Relaxed surfaces of BiLa3O6 (Ia-3)

Miller indices refer to the conventional cell with roughly a = 11.3 Å. A slab's termination, or an adsorbate's site, needn't be the most stable one. Unless it was free, the lattice is the bulk crystal's, which may come from another functional.

A (111) slab (16 Bi, 48 La and 96 O atoms), relaxed in r2SCAN:
160
Lattice="16.0012 0 0 8.0006 13.8574 0 0 0 27.6333" pbc="T T F"
O 4.078 2.127 8.036
O 12.12 2.468 8.036
O 7.804 9.262 8.036
O 15.932 1.904 8.16
O 22.387 12.845 8.16
O 9.684 12.965 8.16
O 7.83 2.259 8.615
O 10.13 5.652 8.615
O 6.042 5.947 8.615
La 12.313 0.178 8.693
La 1.999 3.105 8.693
O 13.529 5.555 8.719
O 20.427 8.939 8.719
La 9.69 10.574 8.693
O 14.048 13.221 8.719
La 10.105 3.217 8.766
La 5.734 3.498 8.766
La 8.163 7.143 8.766
Bi 8.061 0.109 8.963
La 14.153 3.292 9.016
Bi 4.064 6.822 8.963
Bi 11.877 6.927 8.963
La 22.074 10.611 9.016
La 11.776 13.812 9.016
Bi 0 0 9.137
La 15.602 6.751 9.278
La 18.355 10.136 9.278
La 14.047 10.828 9.278
O 16.243 4.546 9.514
O 11.816 11.375 9.514
O 19.944 11.794 9.514
O 17.631 7.926 9.635
O 14.05 8.483 9.635
O 16.323 11.306 9.635
O 10.313 0.929 9.754
O 3.649 4.462 9.754
O 10.04 8.467 9.754
O 13.651 1.214 10.158
O 2.227 1.428 10.158
O 8.124 11.215 10.158
O 5.975 3.262 11.043
O 10.189 3.544 11.043
O 7.838 7.052 11.043
O 7.793 0.125 11.097
O 11.997 6.687 11.097
O 4.212 7.046 11.097
O 14.041 3.866 11.609
O 15.693 6.828 11.644
O 18.243 10.176 11.644
O 21.634 10.227 11.609
O 14.068 10.71 11.644
O 12.329 13.622 11.609
La 9.852 1.362 11.993
La 4.255 4.645 11.993
La 17.957 7.746 12.024
La 9.896 7.851 11.993
La 13.731 8.291 12.024
La 16.316 11.678 12.024
Bi 16.038 4.49 12.148
Bi 8.001 4.619 12.102
Bi 11.871 11.581 12.148
Bi 20.095 11.644 12.148
La 6.042 1.329 12.317
La 11.829 4.568 12.317
La 6.131 7.96 12.317
La 2.258 1.006 12.403
La 14.001 1.452 12.403
La 7.743 11.399 12.403
O 16.233 2.212 12.748
O 9.8 12.551 12.748
O 21.97 12.953 12.748
O 18.445 5.711 13.085
O 11.725 8.886 13.085
O 17.834 13.118 13.085
O 8.06 2.67 13.196
O 6.283 5.542 13.196
O 9.659 5.645 13.196
O 11.808 2.153 13.253
O 3.961 2.555 13.253
O 8.233 9.149 13.253
O 15.769 4.708 14.38
O 14.343 8.212 14.437
O 17.719 8.315 14.437
O 15.942 11.187 14.437
O 20.041 11.302 14.38
O 12.194 11.705 14.38
O 6.168 0.74 14.548
O 12.277 4.972 14.548
O 5.557 8.146 14.548
O 2.031 0.905 14.885
O 14.202 1.307 14.885
O 7.768 11.646 14.885
La 16.258 2.458 15.23
La 10.001 12.406 15.23
La 21.744 12.851 15.23
La 17.871 5.897 15.316
La 12.173 9.29 15.316
La 17.96 12.528 15.316
Bi 3.907 2.214 15.485
Bi 12.131 2.277 15.485
Bi 16.001 9.238 15.531
Bi 7.964 9.367 15.485
La 7.686 2.18 15.609
La 10.27 5.567 15.609
La 14.106 6.007 15.64
La 6.045 6.111 15.609
La 19.747 9.213 15.64
La 14.15 12.495 15.64
O 11.673 0.235 16.025
O 9.933 3.147 15.989
O 2.368 3.631 16.025
O 5.759 3.681 15.989
O 8.309 7.029 15.989
O 9.961 9.991 16.025
O 19.79 6.811 16.537
O 12.005 7.171 16.537
O 16.209 13.733 16.537
O 16.164 6.806 16.591
O 13.813 10.314 16.591
O 18.026 10.595 16.591
O 15.878 2.642 17.476
O 21.775 12.429 17.476
O 10.351 12.643 17.476
O 13.962 5.391 17.879
O 20.353 9.396 17.879
O 13.689 12.928 17.879
O 7.679 2.551 17.998
O 9.952 5.375 17.998
O 6.371 5.932 17.998
O 4.058 2.063 18.12
O 12.186 2.483 18.12
O 7.758 9.312 18.12
La 9.955 3.03 18.355
La 5.647 3.721 18.355
La 8.4 7.107 18.355
Bi 0 0 18.496
La 12.226 0.046 18.617
La 1.927 3.246 18.617
La 9.848 10.565 18.617
Bi 12.125 6.931 18.67
Bi 19.938 7.035 18.67
Bi 15.941 13.749 18.67
O 9.954 0.637 18.914
La 14.312 3.283 18.94
O 3.575 4.919 18.914
La 15.839 6.714 18.868
O 10.473 8.302 18.914
La 18.268 10.36 18.868
La 13.896 10.641 18.868
La 22.003 10.753 18.94
La 11.689 13.679 18.94
O 17.96 7.911 19.019
O 13.872 8.206 19.019
O 16.171 11.599 19.019
O 14.317 0.892 19.473
O 1.615 1.012 19.473
O 8.07 11.953 19.473
O 16.198 4.596 19.598
O 11.882 11.389 19.598
O 19.923 11.73 19.598

A (110) slab (8 Bi, 24 La and 48 O atoms), relaxed in r2SCAN with the first 33 atoms held:
80
Lattice="9.7987 0 0 -3.2662 9.2383 0 0 0 30.201" pbc="T T F"
Bi 4.899 0 12.132
O -0.536 2.463 12.056
Bi -1.633 4.619 12.132
O 7.068 6.775 12.208
O 7.298 0.092 12.443
La 1.836 2.166 12.38
O 4.311 2.336 12.367
La -1.43 7.94 13.883
O 7.068 3.475 13.961
O -0.536 5.631 14.037
O 4.311 5.965 13.991
La 8.368 1.442 14.132
La 1.836 6.061 14.132
O 2.222 3.682 14.227
O 0.921 0.894 14.303
O 0.921 8.362 14.273
La 4.696 3.608 14.38
O 4.187 9.221 15.821
La 7.963 4.763 15.884
O -2.501 7.152 15.896
O 4.032 1.994 16.056
Bi 1.633 2.31 16.132
Bi 4.899 6.929 16.132
O -0.765 2.625 16.208
O 5.612 4.637 16.444
O 2.501 6.705 16.368
La 1.836 9.095 16.381
La 8.368 1.011 17.884
O 1.044 0.938 18.037
O 2.346 3.725 17.961
O -0.921 5.495 17.992
La 4.696 3.177 18.132
La -1.836 7.797 18.132
O 1.035 4.622 7.883
La 4.852 0.215 8.028
O 4.117 2.421 8.096
Bi 1.646 2.659 8.255
Bi 5.088 6.963 8.307
O 3.027 7.737 8.331
O 7.247 6.338 8.387
La -1.313 4.46 8.494
O -0.485 2.219 8.667
O 0.299 8.009 9.027
La 1.783 6.129 9.625
O 4.37 5.695 9.88
O 5.658 8.311 9.861
O 5.649 0.962 10.052
La 4.725 3.238 10.117
La -1.697 7.701 10.128
O 2.19 3.271 10.199
O 7.104 3.581 10.217
La 8.01 1.313 10.371
O -0.492 5.598 10.383
O -0.788 9.172 11.848
O 2.271 6.901 11.875
La 4.7 7.093 11.915
O 0.487 8.145 18.027
O 5.437 7.893 18.291
O 5.931 1.054 18.435
La 1.393 5.95 18.358
O 8.765 2.337 19.853
La 1.465 2.479 19.886
O 5.838 4.496 19.859
Bi 4.871 0.138 20.175
O 3.83 2.284 20.215
Bi 8.164 4.604 20.222
O 2.624 7.193 20.161
O -2.218 7.024 20.41
O 0.814 4.732 20.518
La 5.056 6.841 20.478
O 6.164 1.083 21.559
O 1.03 1.236 21.845
La 5.209 3.389 21.827
La 8.408 1.447 22.003
O 3.998 5.333 22.099
La 1.806 6.118 22.055
O 5.591 8.389 22.087
O 7.503 3.699 22.217
La -1.824 8.301 22.268
O 0.383 7.793 22.406
